Relaxed structures from a DFT study of the C vacancy at the Si core of the basal 30° Shockley partial in SiC (P63mc)

They can include metastable forms and reference structures, such as a clean host or a free molecule. Learned potentials proposed many of the starting structures, and made any amorphous part.

The defect in the dipole's cell (C447Si448), relaxed in r2SCAN:
895
Lattice="19.1785 -20.1684 -0.681 18.2296 20.1684 0.7312 0 0 12.3107" pbc="T T T"
C 20.747 -0.312 0.023
Si 11.873 0.265 0.05
Si 17.159 0.311 0.038
Si 20.831 -2.2 0.149
C 15.406 -0.329 0.092
C 17.265 -17.957 0.184
Si 20.832 -17.334 0.192
C 20.886 -15.443 0.247
Si 19.11 -4.728 0.237
C 19.062 -2.833 0.167
C 24.402 -2.843 0.224
Si 15.498 -2.218 0.198
C 15.551 -15.433 0.276
Si 19.112 -14.81 0.255
C 19.14 -12.914 0.288
C 24.502 -12.929 0.317
Si 15.585 -12.286 0.319
Si 20.925 -12.292 0.292
C 15.593 -10.402 0.323
C 20.932 -10.401 0.307
Si 17.369 -9.771 0.303
Si 22.713 -9.767 0.331
C 17.363 -7.878 0.289
C 22.706 -7.866 0.328
Si 15.584 -7.259 0.301
Si 20.919 -7.247 0.292
C 15.565 -5.374 0.276
C 20.9 -5.356 0.252
Si 13.784 -4.754 0.314
Si 24.463 -4.719 0.301
C 13.747 -2.861 0.279
Si 10.252 -2.317 0.338
C 13.806 -12.9 0.355
C 10.257 -10.387 0.422
C 26.288 -10.406 0.392
Si 12.037 -9.771 0.372
C 12.033 -7.89 0.355
Si 10.253 -7.283 0.416
Si 26.282 -7.217 0.408
C 10.25 -5.411 0.421
C 26.271 -5.307 0.393
Si 26.132 -2.107 0.432
Si 28.07 -9.77 0.458
C 28.064 -7.857 0.487
Si 8.479 -4.783 0.495
C 8.487 -2.905 0.535
C 31.661 -5.344 0.6
Si 29.88 -4.689 0.551
C 29.915 -2.788 0.605
Si 4.995 -2.221 0.65
Si 8.668 0.248 0.593
C 3.216 -2.844 0.664
Si 31.732 -2.185 0.686
C 5.071 -0.327 0.748
C 31.839 -0.289 0.814
Si 3.321 0.312 0.775
Si 35.411 0.322 0.83
Si 30.091 0.364 0.861
C 3.423 2.202 0.872
Si 7.051 2.786 0.939
Si 33.735 2.847 0.949
C 8.849 2.114 0.991
C 30.202 2.253 1.003
C 7.091 4.684 0.998
Si 5.303 5.336 0.965
Si 7.112 7.858 1.045
Si 28.487 2.978 1.113
C 28.49 4.833 1.149
Si 10.701 5.296 1.125
Si 32.017 5.378 1.056
C 10.691 7.211 1.128
C 25.038 2.136 1.248
Si 26.711 5.423 1.229
C 26.709 7.3 1.225
Si 12.474 7.853 1.209
Si 28.488 7.908 1.164
C 12.463 9.755 1.219
Si 24.926 10.401 1.223
C 24.927 12.282 1.22
C 12.502 4.683 1.261
C 23.201 4.724 1.312
Si 16.083 5.349 1.33
Si 21.418 5.357 1.34
C 16.055 7.245 1.286
C 21.391 7.255 1.307
Si 17.831 7.875 1.305
Si 23.156 7.895 1.281
C 17.818 9.765 1.293
C 23.15 9.776 1.263
Si 14.247 10.391 1.264
Si 19.596 10.398 1.291
C 14.248 12.293 1.283
C 19.601 12.292 1.298
Si 12.466 12.927 1.253
Si 17.824 12.916 1.308
Si 23.157 12.909 1.268
C 17.847 14.806 1.339
C 23.172 14.792 1.299
Si 16.074 15.44 1.338
Si 21.407 15.431 1.336
Si 25.177 0.089 1.443
C 14.347 2.189 1.426
C 19.719 2.212 1.428
Si 12.53 2.786 1.357
Si 17.929 2.835 1.429
Si 23.257 2.815 1.352
C 17.872 4.724 1.359
C 16.123 17.335 1.397
Si 17.915 17.964 1.415
Si 19.829 0.317 1.543
C 17.994 19.859 1.491
C 18.076 -0.322 1.581
C 23.362 -0.339 1.557
Si 14.461 0.298 1.605
C 19.927 -17.96 1.716
Si 18.163 -17.329 1.732
C 16.4 -2.845 1.737
C 21.713 -2.842 1.721
Si 18.158 -2.211 1.694
Si 23.476 -2.217 1.722
C 12.67 -0.351 1.698
C 18.213 -15.44 1.788
Si 16.445 -14.804 1.815
Si 21.791 -14.817 1.796
C 16.47 -12.912 1.849
C 21.818 -12.919 1.829
Si 18.251 -12.29 1.832
C 18.26 -10.402 1.841
Si 20.039 -9.77 1.842
C 14.695 -7.879 1.848
C 20.031 -7.874 1.832
Si 18.249 -7.253 1.822
C 18.228 -5.365 1.788
C 23.575 -5.349 1.843
Si 16.445 -4.738 1.797
Si 21.776 -4.731 1.793
Si 12.833 -2.233 1.81
Si 12.924 -12.272 1.905
Si 23.606 -12.297 1.854
C 12.928 -10.395 1.902
C 23.609 -10.401 1.876
Si 14.703 -9.769 1.865
Si 25.393 -9.766 1.923
C 25.386 -7.856 1.935
Si 12.914 -7.264 1.883
Si 23.595 -7.241 1.877
C 12.896 -5.377 1.869
Si 11.115 -4.756 1.944
Si 27.187 -4.682 1.945
C 27.21 -2.777 1.91
Si 9.363 -9.773 1.969
C 9.361 -7.897 1.959
Si 7.588 -7.274 2.019
Si 28.966 -7.23 2.043
C 7.597 -5.399 2.044
C 11.07 -2.83 1.952
C 28.975 -5.327 2.062
Si 5.837 -4.749 2.104
Si 7.665 -2.258 2.117
Si 29.032 -2.165 2.149
Si 32.572 -4.719 2.16
C 5.875 -2.855 2.163
C 32.618 -2.821 2.223
Si 2.343 -2.209 2.214
C 7.826 -0.367 2.196
Si 34.42 -2.2 2.261
C 2.414 -0.314 2.291
Si 0.66 0.318 2.312
Si 6.024 0.287 2.277
Si 27.559 0.526 2.289
C 29.21 -0.28 2.388
C 34.501 -0.304 2.354
Si 32.738 0.332 2.381
C 6.125 2.174 2.445
Si 4.342 2.818 2.429
C 32.839 2.221 2.481
Si 31.089 2.865 2.545
C 4.394 4.711 2.488
Si 9.784 2.726 2.622
C 9.794 4.645 2.628
C 31.125 4.754 2.6
Si 8.002 5.307 2.562
C 8.009 7.22 2.589
C 27.617 2.338 2.658
Si 29.37 5.421 2.678
C 29.378 7.298 2.693
Si 9.794 7.848 2.657
C 9.787 9.753 2.685
Si 25.849 2.869 2.778
C 25.824 4.76 2.771
Si 13.4 5.329 2.802
Si 24.058 5.383 2.833
C 13.377 7.231 2.763
C 24.045 7.273 2.814
Si 15.156 7.866 2.813
Si 20.498 7.88 2.843
Si 25.817 7.903 2.768
C 15.143 9.759 2.808
C 20.486 9.768 2.827
C 25.814 9.778 2.753
Si 11.57 10.391 2.75
Si 16.925 10.394 2.829
Si 22.262 10.402 2.806
C 11.569 12.298 2.777
C 16.928 12.292 2.842
C 22.265 12.291 2.809
Si 15.148 12.917 2.832
Si 20.493 12.915 2.838
C 11.612 2.136 2.899
C 22.373 2.213 2.921
Si 20.592 2.84 2.95
C 15.197 4.713 2.87
C 20.536 4.729 2.891
Si 18.753 5.357 2.89
C 18.725 7.253 2.85
C 15.171 14.81 2.862
C 20.513 14.802 2.869
Si 18.744 15.436 2.887
C 18.789 17.33 2.943
C 17.047 2.205 2.978
Si 15.247 2.823 2.953
C 15.414 -0.334 3.137
C 20.712 -0.317 3.107
C 26.083 -0.291 3.081
Si 17.162 0.309 3.095
Si 22.467 0.319 3.062
Si 20.812 -2.205 3.233
C 17.264 -17.957 3.26
Si 20.833 -17.334 3.268
C 20.886 -15.444 3.324
Si 19.112 -14.81 3.332
C 20.893 -5.362 3.338
Si 19.104 -4.732 3.319
C 13.747 -2.865 3.335
C 19.049 -2.837 3.252
C 24.449 -2.807 3.294
Si 15.498 -2.222 3.263
Si 11.798 0.255 3.299
C 15.551 -15.433 3.352
C 13.807 -12.901 3.432
C 19.14 -12.915 3.366
C 24.5 -12.927 3.395
Si 15.585 -12.287 3.395
Si 20.925 -12.292 3.37
C 15.593 -10.402 3.398
C 20.931 -10.401 3.385
Si 12.036 -9.773 3.447
Si 17.369 -9.772 3.38
Si 22.713 -9.769 3.41
C 12.033 -7.891 3.433
C 17.363 -7.879 3.365
C 22.704 -7.87 3.41
Si 15.584 -7.26 3.378
Si 20.917 -7.25 3.374
C 15.566 -5.375 3.35
Si 13.786 -4.756 3.386
Si 24.476 -4.706 3.38
Si 26.249 -2.155 3.363
C 10.255 -10.389 3.499
C 26.288 -10.408 3.471
Si 28.071 -9.773 3.536
Si 10.253 -7.285 3.483
Si 26.282 -7.225 3.488
C 10.249 -5.414 3.492
C 26.278 -5.321 3.468
C 28.067 -7.862 3.564
Si 8.476 -4.789 3.584
Si 29.887 -4.7 3.633
C 8.476 -2.916 3.646
Si 10.232 -2.315 3.599
C 31.667 -5.349 3.678
C 3.216 -2.844 3.736
C 29.927 -2.797 3.696
Si 4.997 -2.221 3.719
Si 31.737 -2.185 3.77
C 5.08 -0.327 3.792
Si 3.325 0.311 3.833
Si 8.596 0.263 3.842
C 31.831 -0.291 3.909
Si 35.411 0.322 3.905
C 3.425 2.201 3.947
Si 30.068 0.358 3.963
Si 7.037 2.801 4.024
Si 33.735 2.847 4.025
Si 5.3 5.341 4.044
C 8.814 2.138 4.087
C 30.198 2.242 4.083
C 7.083 4.694 4.077
Si 32.018 5.377 4.132
Si 7.112 7.857 4.123
C 10.222 -0.505 4.162
Si 28.467 2.917 4.191
C 28.482 4.795 4.219
Si 10.703 5.296 4.2
C 10.692 7.21 4.204
Si 28.485 7.907 4.238
C 12.507 4.688 4.333
Si 26.708 5.402 4.295
C 26.708 7.287 4.295
Si 12.475 7.851 4.287
C 12.465 9.752 4.298
C 23.15 9.775 4.338
Si 14.248 10.39 4.342
Si 24.926 10.402 4.299
C 24.928 12.283 4.296
Si 12.469 12.923 4.33
Si 23.157 12.91 4.343
C 25.001 2.25 4.367
Si 12.543 2.796 4.429
Si 23.231 2.858 4.437
C 17.871 4.723 4.437
C 23.186 4.747 4.391
Si 16.082 5.347 4.408
Si 21.41 5.369 4.417
C 16.054 7.244 4.363
C 21.386 7.262 4.385
Si 17.83 7.875 4.382
Si 23.156 7.894 4.355
C 17.818 9.765 4.37
Si 19.596 10.398 4.368
C 14.25 12.291 4.362
C 19.601 12.292 4.376
Si 17.824 12.915 4.386
C 17.847 14.805 4.417
C 23.172 14.793 4.372
Si 16.075 15.439 4.416
Si 21.407 15.432 4.411
Si 25.111 0.361 4.518
C 14.365 2.191 4.498
C 19.715 2.212 4.508
Si 17.926 2.833 4.508
C 16.124 17.335 4.473
Si 17.915 17.964 4.492
C 23.367 -0.299 4.611
Si 19.808 0.317 4.626
C 17.993 19.859 4.568
C 18.051 -0.321 4.665
Si 14.547 0.298 4.669
C 19.929 -17.961 4.793
Si 18.163 -17.331 4.809
C 16.386 -2.842 4.818
C 21.734 -2.827 4.788
Si 18.146 -2.21 4.775
Si 23.506 -2.184 4.787
C 12.855 -0.366 4.755
C 18.213 -15.441 4.865
Si 16.444 -14.805 4.893
Si 21.788 -14.813 4.875
C 16.47 -12.912 4.927
C 21.816 -12.916 4.907
Si 18.251 -12.29 4.91
Si 23.606 -12.297 4.933
C 18.258 -10.402 4.919
Si 14.707 -9.775 4.942
Si 20.038 -9.771 4.921
C 14.706 -7.892 4.926
C 20.029 -7.875 4.913
Si 18.246 -7.253 4.901
C 12.93 -5.416 4.946
C 18.223 -5.365 4.868
C 23.58 -5.344 4.916
Si 16.438 -4.737 4.877
Si 21.783 -4.722 4.867
Si 12.879 -2.26 4.884
Si 12.923 -12.272 4.98
C 12.928 -10.394 4.979
C 23.609 -10.401 4.955
Si 9.365 -9.768 5.047
Si 25.393 -9.766 5.002
C 9.364 -7.888 5.037
C 25.386 -7.856 5.016
Si 12.931 -7.284 4.96
Si 23.596 -7.238 4.953
Si 11.156 -4.836 5.018
Si 27.187 -4.674 5.014
C 11.171 -3.006 5.021
C 27.2 -2.754 4.954
Si 7.587 -7.276 5.098
Si 28.965 -7.23 5.12
C 7.589 -5.403 5.124
C 28.973 -5.327 5.141
Si 5.827 -4.755 5.182
Si 32.577 -4.722 5.239
C 5.842 -2.869 5.242
Si 7.602 -2.251 5.199
Si 29.018 -2.152 5.231
C 32.627 -2.825 5.3
Si 2.349 -2.209 5.292
Si 34.424 -2.2 5.339
C 7.615 -0.357 5.296
C 2.432 -0.314 5.367
C 34.513 -0.305 5.428
Si 0.667 0.317 5.389
Si 5.928 0.303 5.368
C 29.155 -0.263 5.488
Si 32.758 0.332 5.451
C 6.1 2.188 5.525
Si 4.332 2.83 5.509
C 32.842 2.221 5.557
Si 31.091 2.865 5.617
C 4.388 4.719 5.566
Si 8.004 5.309 5.639
C 27.591 2.374 5.748
Si 9.803 2.739 5.689
C 9.8 4.652 5.705
C 31.125 4.753 5.673
Si 29.369 5.42 5.741
C 8.009 7.22 5.668
Si 9.794 7.847 5.735
C 13.376 7.228 5.843
C 29.376 7.297 5.763
Si 25.818 7.905 5.841
C 9.788 9.752 5.764
C 25.816 9.781 5.828
Si 11.57 10.39 5.828
C 10.248 -0.514 5.902
Si 25.839 2.931 5.871
C 25.824 4.799 5.859
Si 13.398 5.325 5.883
Si 24.053 5.4 5.912
C 18.724 7.255 5.928
C 24.043 7.285 5.892
Si 15.156 7.865 5.891
Si 20.496 7.884 5.921
C 15.143 9.758 5.886
C 20.486 9.771 5.905
Si 16.925 10.394 5.907
Si 22.262 10.403 5.883
C 11.569 12.298 5.855
C 16.929 12.291 5.92
C 22.267 12.293 5.886
Si 15.15 12.915 5.91
Si 20.493 12.916 5.915
C 15.173 14.808 5.94
C 20.514 14.803 5.946
C 11.643 2.154 5.959
C 22.367 2.228 6.004
Si 15.244 2.822 6.035
Si 20.587 2.846 6.031
C 15.195 4.712 5.951
C 20.533 4.735 5.969
Si 18.751 5.36 5.968
Si 18.745 15.437 5.965
C 18.791 17.332 6.021
C 25.95 -0.29 6.057
Si 22.463 0.333 6.131
Si 27.589 0.557 6.115
C 17.046 2.206 6.062
C 20.717 -0.314 6.182
Si 11.874 0.265 6.206
Si 17.161 0.311 6.198
C 17.264 -17.957 6.338
Si 20.831 -17.334 6.347
C 19.056 -2.835 6.325
Si 20.822 -2.202 6.305
C 15.408 -0.329 6.251
C 15.549 -15.434 6.43
C 20.885 -15.444 6.402
Si 19.111 -14.81 6.411
C 19.14 -12.915 6.444
Si 20.925 -12.292 6.448
C 17.362 -7.879 6.446
C 15.565 -5.374 6.432
C 20.897 -5.356 6.412
Si 19.107 -4.73 6.395
C 13.747 -2.861 6.435
C 24.433 -2.805 6.366
Si 15.498 -2.218 6.356
Si 26.207 -2.14 6.393
C 13.805 -12.901 6.509
C 24.502 -12.929 6.473
Si 15.584 -12.287 6.474
C 15.592 -10.402 6.478
C 20.932 -10.4 6.463
C 26.288 -10.406 6.55
Si 12.038 -9.77 6.526
Si 17.369 -9.772 6.459
Si 22.713 -9.766 6.487
C 12.034 -7.889 6.511
C 22.705 -7.865 6.487
Si 15.583 -7.259 6.457
Si 20.918 -7.247 6.45
C 26.278 -5.306 6.543
Si 13.784 -4.754 6.469
Si 24.472 -4.701 6.455
Si 10.252 -2.317 6.494
C 10.258 -10.386 6.575
Si 28.071 -9.77 6.614
C 28.066 -7.858 6.642
Si 10.253 -7.283 6.57
Si 26.284 -7.216 6.565
C 10.25 -5.411 6.576
Si 8.479 -4.783 6.65
Si 29.89 -4.699 6.708
C 8.487 -2.905 6.691
Si 8.668 0.248 6.748
C 31.668 -5.349 6.756
C 3.216 -2.844 6.82
C 29.933 -2.801 6.766
Si 4.995 -2.221 6.805
Si 31.745 -2.19 6.844
C 5.07 -0.328 6.903
Si 3.32 0.312 6.931
C 31.875 -0.295 6.976
Si 30.14 0.348 7.038
Si 35.409 0.321 6.984
C 3.422 2.201 7.027
C 8.849 2.114 7.146
Si 7.051 2.786 7.095
Si 33.734 2.845 7.103
Si 5.303 5.336 7.121
C 30.202 2.247 7.157
C 7.091 4.683 7.153
Si 32.016 5.377 7.209
Si 7.112 7.858 7.202
Si 28.482 2.978 7.268
C 28.492 4.834 7.296
Si 10.701 5.296 7.281
C 10.692 7.211 7.284
Si 28.489 7.911 7.314
C 25.006 2.262 7.446
C 12.502 4.683 7.417
Si 26.715 5.434 7.372
C 16.055 7.246 7.441
C 26.711 7.308 7.373
Si 12.474 7.852 7.365
Si 23.155 7.899 7.434
C 12.465 9.753 7.376
C 17.818 9.765 7.448
C 23.149 9.779 7.416
Si 14.248 10.39 7.42
Si 19.596 10.4 7.446
Si 24.927 10.401 7.377
C 14.251 12.291 7.44
C 24.928 12.282 7.375
Si 12.47 12.923 7.408
Si 23.157 12.909 7.422
Si 12.53 2.786 7.513
Si 23.233 2.869 7.519
C 17.872 4.725 7.515
C 23.186 4.757 7.47
Si 16.083 5.349 7.486
Si 21.408 5.374 7.495
C 21.386 7.266 7.463
Si 17.83 7.876 7.46
C 19.601 12.293 7.454
Si 17.824 12.916 7.464
C 17.847 14.806 7.495
C 23.171 14.793 7.455
Si 16.074 15.44 7.495
Si 21.406 15.431 7.491
Si 25.08 0.361 7.584
C 14.348 2.19 7.582
C 19.719 2.215 7.588
Si 17.928 2.836 7.587
C 16.122 17.336 7.554
Si 17.914 17.964 7.57
C 17.993 19.859 7.646
C 18.082 -0.321 7.747
C 23.358 -0.295 7.7
Si 19.836 0.322 7.712
Si 14.462 0.299 7.762
C 19.926 -17.96 7.871
Si 18.162 -17.329 7.887
C 18.213 -15.44 7.943
C 18.228 -5.363 7.946
Si 21.784 -4.718 7.945
C 16.402 -2.844 7.895
C 21.736 -2.823 7.866
Si 18.161 -2.209 7.854
Si 23.506 -2.181 7.867
C 12.67 -0.35 7.854
Si 16.444 -14.805 7.97
Si 21.791 -14.817 7.951
C 16.47 -12.912 8.004
C 21.819 -12.918 7.985
Si 18.251 -12.29 7.987
Si 23.607 -12.296 8.009
C 18.26 -10.402 7.996
C 23.61 -10.399 8.031
Si 14.703 -9.769 8.02
Si 20.039 -9.769 7.999
C 14.695 -7.878 8.004
C 20.031 -7.872 7.99
Si 12.914 -7.263 8.038
Si 18.249 -7.252 7.979
Si 23.597 -7.232 8.031
C 12.896 -5.377 8.024
C 23.582 -5.336 7.994
Si 16.445 -4.737 7.954
C 27.203 -2.718 8.017
Si 12.833 -2.233 7.966
Si 12.924 -12.27 8.059
C 12.928 -10.393 8.057
Si 9.365 -9.771 8.124
Si 25.394 -9.76 8.08
C 9.362 -7.895 8.114
C 25.388 -7.846 8.094
Si 11.115 -4.756 8.099
Si 27.188 -4.65 8.087
C 11.07 -2.83 8.107
Si 7.589 -7.274 8.174
Si 28.963 -7.222 8.198
C 7.597 -5.399 8.199
C 28.97 -5.316 8.218
Si 5.837 -4.749 8.259
Si 32.571 -4.719 8.32
C 5.874 -2.856 8.318
Si 7.665 -2.258 8.272
Si 29.043 -2.154 8.305
C 32.617 -2.821 8.387
Si 2.342 -2.209 8.37
Si 34.42 -2.2 8.422
C 7.826 -0.367 8.351
C 2.413 -0.314 8.447
Si 6.023 0.287 8.432
C 34.51 -0.305 8.515
Si 0.659 0.318 8.467
Si 32.751 0.331 8.546
Si 27.651 0.564 8.465
C 29.279 -0.287 8.581
C 6.125 2.174 8.6
C 32.841 2.221 8.637
Si 4.342 2.818 8.584
C 4.394 4.711 8.643
Si 31.092 2.867 8.7
Si 8.002 5.308 8.717
C 8.009 7.22 8.745
C 27.627 2.384 8.834
Si 9.784 2.727 8.777
C 9.794 4.645 8.784
C 31.125 4.756 8.753
Si 29.372 5.429 8.828
C 29.377 7.304 8.845
Si 9.794 7.849 8.813
C 9.787 9.755 8.842
Si 25.865 2.957 8.936
C 25.836 4.819 8.927
C 13.377 7.231 8.92
Si 25.819 7.909 8.922
C 25.816 9.782 8.908
Si 11.569 10.393 8.906
C 11.566 12.302 8.932
C 15.197 4.713 9.026
C 20.534 4.735 9.048
Si 13.4 5.329 8.958
Si 18.751 5.36 9.046
Si 24.058 5.407 8.99
C 18.724 7.255 9.006
C 24.044 7.29 8.97
Si 15.156 7.866 8.969
Si 20.495 7.886 8.999
C 15.143 9.76 8.965
C 20.486 9.772 8.983
Si 16.925 10.395 8.985
Si 22.262 10.404 8.961
C 16.928 12.292 8.998
C 22.266 12.292 8.964
Si 15.148 12.917 8.988
Si 20.493 12.915 8.993
C 15.17 14.81 9.019
C 20.512 14.802 9.025
Si 18.744 15.436 9.043
C 26.078 -0.23 9.097
C 11.611 2.136 9.055
C 17.047 2.206 9.135
C 22.375 2.233 9.084
Si 15.247 2.824 9.11
Si 20.59 2.846 9.111
C 18.788 17.33 9.099
Si 22.518 0.344 9.242
C 15.416 -0.333 9.294
C 20.754 -0.308 9.282
Si 17.165 0.311 9.255
C 17.265 -17.957 9.417
Si 20.833 -17.334 9.423
C 19.065 -2.83 9.407
C 24.452 -2.783 9.438
Si 15.499 -2.221 9.42
Si 20.835 -2.197 9.389
C 15.55 -15.432 9.508
C 20.886 -15.444 9.479
Si 19.112 -14.81 9.488
C 19.14 -12.915 9.521
Si 20.925 -12.292 9.525
C 20.931 -10.401 9.54
Si 17.369 -9.771 9.536
C 17.363 -7.878 9.521
Si 15.584 -7.259 9.534
Si 20.919 -7.244 9.528
C 15.566 -5.374 9.506
C 20.9 -5.351 9.491
Si 13.786 -4.756 9.542
Si 19.11 -4.726 9.473
Si 24.478 -4.685 9.529
C 13.748 -2.865 9.491
Si 26.225 -2.088 9.473
Si 11.797 0.256 9.454
C 13.806 -12.9 9.587
C 24.5 -12.926 9.55
Si 15.585 -12.286 9.55
C 15.593 -10.402 9.553
C 26.288 -10.405 9.626
Si 12.038 -9.77 9.603
Si 22.713 -9.767 9.563
C 12.034 -7.889 9.588
C 22.704 -7.867 9.562
Si 10.253 -7.284 9.639
Si 26.285 -7.203 9.645
C 10.248 -5.413 9.647
C 26.282 -5.281 9.623
C 10.257 -10.384 9.654
Si 28.07 -9.766 9.691
C 28.064 -7.851 9.719
Si 8.476 -4.789 9.739
C 31.658 -5.344 9.836
Si 29.876 -4.69 9.793
C 8.475 -2.916 9.801
Si 10.231 -2.315 9.754
C 3.216 -2.844 9.891
C 29.903 -2.793 9.865
Si 4.997 -2.221 9.874
Si 31.726 -2.182 9.934
C 5.08 -0.327 9.947
Si 3.325 0.311 9.988
Si 8.595 0.263 9.997
C 31.842 -0.288 10.079
Si 35.413 0.322 10.065
Si 30.083 0.366 10.136
C 3.425 2.201 10.102
C 8.814 2.138 10.242
C 30.207 2.252 10.242
Si 7.037 2.802 10.179
Si 33.736 2.848 10.182
C 7.083 4.694 10.233
Si 5.3 5.341 10.199
C 10.221 -0.505 10.316
Si 32.017 5.379 10.288
Si 7.112 7.859 10.278
Si 28.484 2.951 10.357
C 28.49 4.821 10.378
Si 10.703 5.296 10.355
C 10.692 7.211 10.36
Si 12.474 7.853 10.443
Si 28.488 7.912 10.395
C 25.016 2.346 10.489
C 12.507 4.688 10.488
C 23.184 4.767 10.547
Si 26.715 5.427 10.458
C 16.055 7.245 10.519
C 21.385 7.268 10.54
C 26.71 7.304 10.456
Si 17.831 7.875 10.539
Si 23.154 7.9 10.513
C 12.463 9.755 10.454
C 17.818 9.765 10.526
C 23.15 9.779 10.495
Si 14.247 10.392 10.497
Si 19.596 10.399 10.525
Si 24.927 10.403 10.455
C 14.247 12.294 10.518
C 19.601 12.293 10.532
C 24.928 12.284 10.452
Si 12.465 12.928 10.486
Si 17.824 12.916 10.542
Si 23.157 12.91 10.498
C 23.172 14.793 10.528
Si 25.311 0.507 10.63
Si 12.542 2.796 10.584
Si 23.236 2.884 10.59
C 17.871 4.724 10.594
Si 16.082 5.348 10.564
Si 21.408 5.378 10.572
C 17.847 14.806 10.573
Si 16.074 15.439 10.572
Si 21.407 15.432 10.566
C 16.123 17.335 10.632
Si 17.915 17.964 10.649
C 14.364 2.191 10.654
C 19.716 2.213 10.665
Si 17.926 2.834 10.665
C 17.995 19.859 10.726
C 18.062 -0.319 10.821
C 23.525 -0.268 10.818
Si 14.545 0.298 10.823
Si 19.825 0.319 10.788
C 19.93 -17.961 10.949
C 21.76 -2.807 10.943
Si 18.154 -2.208 10.929
C 12.854 -0.365 10.91
Si 18.164 -17.33 10.965
C 18.214 -15.44 11.021
Si 16.444 -14.804 11.048
Si 21.788 -14.813 11.03
C 18.225 -5.362 11.021
Si 16.44 -4.736 11.031
Si 21.794 -4.712 11.021
C 16.391 -2.84 10.972
Si 12.878 -2.26 11.039
Si 23.546 -2.169 10.954
C 16.469 -12.911 11.082
C 21.817 -12.916 11.062
Si 12.924 -12.27 11.138
Si 18.251 -12.29 11.065
Si 23.606 -12.296 11.088
C 12.929 -10.393 11.135
C 18.259 -10.402 11.074
C 23.61 -10.399 11.109
Si 14.708 -9.775 11.098
Si 20.038 -9.769 11.076
C 14.706 -7.891 11.081
C 20.03 -7.873 11.066
Si 12.931 -7.284 11.116
Si 18.247 -7.252 11.055
Si 23.597 -7.237 11.103
C 12.93 -5.416 11.101
C 23.584 -5.345 11.062
Si 9.366 -9.767 11.203
Si 25.394 -9.762 11.155
C 9.365 -7.888 11.193
C 25.388 -7.85 11.167
Si 11.155 -4.836 11.174
Si 27.154 -4.617 11.188
C 11.17 -3.006 11.177
C 27.123 -2.619 11.159
Si 7.587 -7.276 11.254
Si 28.953 -7.214 11.277
C 7.589 -5.403 11.28
C 28.948 -5.298 11.299
Si 5.827 -4.755 11.338
Si 32.572 -4.719 11.395
C 5.842 -2.869 11.397
Si 7.602 -2.251 11.354
Si 2.35 -2.209 11.447
Si 28.979 -2.114 11.394
C 32.621 -2.824 11.459
Si 34.421 -2.199 11.496
C 7.615 -0.357 11.451
C 2.433 -0.314 11.523
Si 0.668 0.317 11.545
Si 5.928 0.303 11.523
C 34.513 -0.305 11.59
C 29.085 -0.227 11.629
Si 32.758 0.334 11.614
C 6.1 2.188 11.681
C 32.845 2.224 11.715
Si 4.332 2.83 11.664
C 4.388 4.719 11.721
Si 9.802 2.74 11.845
Si 31.096 2.871 11.776
C 31.126 4.758 11.832
Si 8.004 5.309 11.794
C 8.009 7.22 11.822
C 27.612 2.415 11.906
C 9.799 4.652 11.86
Si 29.372 5.428 11.903
C 29.378 7.303 11.923
Si 9.794 7.848 11.89
C 9.786 9.755 11.918
Si 25.852 2.95 12.028
C 25.823 4.814 12.022
Si 13.398 5.325 12.039
C 13.376 7.229 11.998
C 24.042 7.288 12.049
Si 15.156 7.865 12.046
Si 25.818 7.908 12.002
C 15.143 9.759 12.042
C 25.816 9.782 11.986
Si 11.566 10.396 11.983
Si 22.262 10.403 12.04
C 11.56 12.309 12.01
C 22.267 12.293 12.042
C 10.247 -0.514 12.057
Si 27.38 0.579 12.076
C 11.642 2.154 12.114
C 22.376 2.22 12.149
C 15.195 4.712 12.106
C 20.537 4.732 12.124
Si 18.754 5.358 12.124
Si 24.054 5.404 12.072
C 18.725 7.253 12.084
Si 20.498 7.882 12.079
C 20.487 9.77 12.062
Si 16.924 10.394 12.063
C 16.928 12.292 12.076
Si 15.148 12.917 12.065
Si 20.494 12.916 12.071
C 15.17 14.809 12.096
C 20.514 14.803 12.102
Si 18.745 15.437 12.12
C 17.044 2.205 12.216
Si 15.243 2.822 12.19
Si 20.594 2.842 12.184
C 18.792 17.332 12.177
Si 22.516 0.327 12.297
